Relaxed structures from a DFT study of a free-standing 0.58 nm diameter [100] nanowire of TiSi2 (Fddd); with a the shortest axis and c the longest, 9 atoms per repeat

They can include metastable forms, forms that only their symmetry keeps from distorting, and reference structures, such as a clean host or a free molecule. Many lattices were held, and may come from another functional.

A wire (6 Si and 3 Ti atoms), relaxed in PBEsol:
9
Lattice="4.7813 0 0 0 16.8 0 0 -8.4 14.5492" pbc="T F F"
Si 4.725 2.02 5.997
Ti 2.431 3.489 6.084
Si 4.745 4.361 6.076
Si 1.557 6.033 6.356
Ti 3.573 5.667 7.891
Ti 1.672 2.061 7.967
Si 4.018 2.961 8.152
Si 1.203 4.454 8.32
Si 1.177 6.754 8.63

A wire (6 Si and 3 Ti atoms), relaxed in r2SCAN:
9
Lattice="4.7813 0 0 0 16.8 0 0 -8.4 14.5492" pbc="T F F"
Si 4.762 2.01 5.957
Ti 2.45 3.491 6.086
Si 4.774 4.334 6.082
Si 1.518 6.059 6.375
Ti 3.566 5.674 7.865
Ti 1.66 2.078 8.016
Si 4.022 2.909 8.121
Si 1.178 4.478 8.321
Si 1.172 6.767 8.65

A wire (6 Si and 3 Ti atoms, net moment 2 μB), relaxed in r2SCAN:
9
Lattice="4.7813 0 0 0 16.8 0 0 -8.4 14.5492" pbc="T F F"
Si 0.037 2.038 5.879
Si 4.694 4.353 6.023
Ti 2.402 3.46 6.146
Si 1.485 5.995 6.363
Ti 3.547 5.667 7.925
Ti 1.734 2.062 8.116
Si 4.108 2.925 8.06
Si 1.173 4.499 8.335
Si 1.141 6.801 8.624
